Relaxed structures: Fm-3m Rh(110) on F-43m AlAs(110)

9 cells of Rh(110) on 4 of AlAs(110), with [1-1-4] along [1-10]; the film is strained by −0.4% and −0.4% in the plane and +0.5% along its normal. The learned potential PET-MAD placed the film on the substrate, for up to three pairs of terminations. DFT then relaxed up to 6 Å on each side of the interface, with the rest of the substrate held and the rest of the film rigid, and the same atoms of each slab alone.

The interface (Al36As36Rh81), relaxed in r2SCAN+rVV10:
153
Lattice="8.0146 0 0 0 11.3344 0 0 0 43.2" pbc="T T F"
As 2 4.08 7.422
As 6.007 4.08 7.422
As 2 9.747 7.422
As 6.007 9.747 7.422
Al 4.004 5.238 8.102
Al 8.011 5.238 8.102
Al 4.004 10.906 8.102
Al 8.011 10.906 8.102
Al 2.004 2.849 9.544
Al 6.012 2.849 9.544
Al 2.004 8.516 9.544
Al 6.012 8.516 9.544
As -0.001 1.425 9.658
As 4.007 1.425 9.658
As -0.001 7.093 9.658
As 4.007 7.093 9.658
As 2.005 4.222 11.621
As 6.012 4.222 11.621
As 2.005 9.889 11.621
As 6.012 9.889 11.621
Al 0.002 5.653 11.661
Al 4.009 5.653 11.661
Al 0.002 11.32 11.661
Al 4.009 11.32 11.661
As 0 1.417 13.643
As 4.007 1.417 13.643
Al 2.004 2.834 13.643
Al 6.011 2.834 13.643
As 0 7.084 13.643
As 4.007 7.084 13.643
Al 2.004 8.501 13.643
Al 6.011 8.501 13.643
Al 0 0 15.647
Al 4.007 0 15.647
As 2.004 4.25 15.647
As 6.011 4.25 15.647
Al 0 5.667 15.647
Al 4.007 5.667 15.647
As 2.004 9.918 15.647
As 6.011 9.918 15.647
As 0 1.417 17.651
As 4.007 1.417 17.651
Al 2.004 2.834 17.651
Al 6.011 2.834 17.651
As 0 7.084 17.651
As 4.007 7.084 17.651
Al 2.004 8.501 17.651
Al 6.011 8.501 17.651
Al 3.932 5.57 19.605
As 1.984 9.97 19.582
As 6.045 10.018 19.557
Al 4.013 0.023 19.665
Al 0.054 0.088 19.696
As 1.956 4.171 19.72
As 6.034 4.273 19.656
Al 0.008 5.686 19.693
Al 5.865 8.348 21.267
As 3.8 7.047 21.509
Al 1.862 8.527 21.522
Al 6.189 2.781 21.588
As 4.18 1.432 21.666
As 0.197 1.358 21.823
Al 2.17 2.872 21.845
As 7.872 7.055 21.758
As 2.818 10.083 23.279
As 5.336 9.377 23.383
As 5.981 3.622 23.936
Al 0.436 0.04 24.029
Al 4.848 0.771 24.001
As 2.188 4.367 23.995
Al 3.356 7.159 23.967
Al 6.92 6.29 24.052
Rh 1.181 6.487 25.038
Rh 7.002 1.663 25.139
Rh 4.583 5.29 25.058
Rh 2.697 0.249 25.177
Rh 3.691 2.775 25.153
Rh 0.037 4.098 25.164
Rh 5.427 7.868 25.205
Rh 1.857 9.036 25.187
Rh 6.363 10.412 25.178
Rh 1.4 2.172 26.454
Rh 7.685 8.421 26.502
Rh 4.941 0.89 26.59
Rh 2.305 4.661 26.591
Rh 6.752 5.949 26.57
Rh 3.232 7.209 26.568
Rh 4.069 9.73 26.59
Rh 0.501 10.986 26.568
Rh 5.846 3.464 26.653
Rh 2.727 0.294 27.862
Rh 7.201 1.539 27.875
Rh 3.608 2.793 27.883
Rh 0.076 4.054 27.885
Rh 4.53 5.327 27.899
Rh 0.979 6.564 27.861
Rh 5.432 7.84 27.876
Rh 1.845 9.104 27.875
Rh 6.317 10.328 27.866
Rh 4.971 0.897 29.237
Rh 1.403 2.166 29.208
Rh 5.864 3.421 29.244
Rh 2.3 4.69 29.236
Rh 6.758 5.95 29.244
Rh 3.194 7.211 29.233
Rh 7.655 8.457 29.205
Rh 4.077 9.723 29.227
Rh 0.51 10.986 29.237
Rh 2.745 0.278 30.582
Rh 7.197 1.537 30.582
Rh 3.635 2.797 30.582
Rh 0.073 4.056 30.582
Rh 4.526 5.315 30.582
Rh 0.964 6.575 30.582
Rh 5.416 7.834 30.582
Rh 1.854 9.093 30.582
Rh 6.307 10.353 30.582
Rh 4.971 0.907 31.879
Rh 1.409 2.166 31.879
Rh 5.862 3.425 31.879
Rh 2.299 4.685 31.879
Rh 6.752 5.944 31.879
Rh 3.19 7.204 31.879
Rh 7.643 8.463 31.879
Rh 4.08 9.722 31.879
Rh 0.518 10.982 31.879
Rh 2.747 0.278 33.252
Rh 7.2 1.537 33.252
Rh 3.638 2.797 33.252
Rh 0.076 4.056 33.252
Rh 4.528 5.316 33.252
Rh 0.966 6.575 33.252
Rh 5.419 7.834 33.252
Rh 1.857 9.094 33.252
Rh 6.309 10.353 33.252
Rh 4.973 0.905 34.615
Rh 1.411 2.164 34.615
Rh 5.864 3.423 34.615
Rh 2.301 4.683 34.615
Rh 6.754 5.942 34.615
Rh 3.192 7.202 34.615
Rh 7.644 8.461 34.615
Rh 4.082 9.72 34.615
Rh 0.52 10.98 34.615
Rh 2.748 0.274 35.824
Rh 7.201 1.534 35.824
Rh 3.639 2.793 35.824
Rh 0.077 4.052 35.824
Rh 4.53 5.312 35.824
Rh 0.968 6.571 35.824
Rh 5.42 7.83 35.824
Rh 1.858 9.09 35.824
Rh 6.311 10.349 35.824

The strained slab of Fm-3m Rh(110) alone (Rh81), relaxed in r2SCAN+rVV10:
81
Lattice="8.0146 0 0 0 11.3344 0 0 0 24" pbc="T T F"
Rh 2.74 0.291 6.741
Rh 7.193 1.55 6.741
Rh 3.631 2.81 6.741
Rh 0.069 4.069 6.741
Rh 4.521 5.328 6.741
Rh 0.959 6.588 6.741
Rh 5.412 7.847 6.741
Rh 1.85 9.106 6.741
Rh 6.302 10.366 6.741
Rh 4.966 0.921 7.964
Rh 1.404 2.18 7.964
Rh 5.857 3.44 7.964
Rh 2.295 4.699 7.964
Rh 6.747 5.958 7.964
Rh 3.185 7.218 7.964
Rh 7.638 8.477 7.964
Rh 4.076 9.736 7.964
Rh 0.514 10.996 7.964
Rh 2.74 0.291 9.314
Rh 7.192 1.551 9.314
Rh 3.63 2.81 9.314
Rh 0.068 4.069 9.314
Rh 4.521 5.329 9.314
Rh 0.959 6.588 9.314
Rh 5.411 7.848 9.314
Rh 1.849 9.107 9.314
Rh 6.302 10.366 9.314
Rh 4.966 0.921 10.677
Rh 1.404 2.18 10.677
Rh 5.857 3.44 10.677
Rh 2.295 4.699 10.677
Rh 6.747 5.959 10.677
Rh 3.185 7.218 10.677
Rh 7.638 8.477 10.677
Rh 4.075 9.737 10.677
Rh 0.513 10.996 10.677
Rh 2.739 0.292 12.011
Rh 7.192 1.551 12.011
Rh 3.63 2.811 12.011
Rh 0.068 4.07 12.011
Rh 4.52 5.329 12.011
Rh 0.958 6.589 12.011
Rh 5.411 7.848 12.011
Rh 1.849 9.107 12.011
Rh 6.301 10.367 12.011
Rh 4.966 0.921 13.307
Rh 1.404 2.18 13.307
Rh 5.856 3.44 13.307
Rh 2.294 4.699 13.307
Rh 6.747 5.958 13.307
Rh 3.185 7.218 13.307
Rh 7.637 8.477 13.307
Rh 4.075 9.736 13.307
Rh 0.513 10.996 13.307
Rh 2.742 0.292 14.681
Rh 7.195 1.551 14.681
Rh 3.633 2.811 14.681
Rh 0.071 4.07 14.681
Rh 4.523 5.33 14.681
Rh 0.961 6.589 14.681
Rh 5.414 7.848 14.681
Rh 1.852 9.108 14.681
Rh 6.304 10.367 14.681
Rh 4.968 0.919 16.044
Rh 1.406 2.178 16.044
Rh 5.858 3.437 16.044
Rh 2.296 4.697 16.044
Rh 6.749 5.956 16.044
Rh 3.187 7.216 16.044
Rh 7.639 8.475 16.044
Rh 4.077 9.734 16.044
Rh 0.515 10.994 16.044
Rh 2.743 0.288 17.253
Rh 7.196 1.548 17.253
Rh 3.634 2.807 17.253
Rh 0.072 4.066 17.253
Rh 4.524 5.326 17.253
Rh 0.962 6.585 17.253
Rh 5.415 7.844 17.253
Rh 1.853 9.104 17.253
Rh 6.305 10.363 17.253
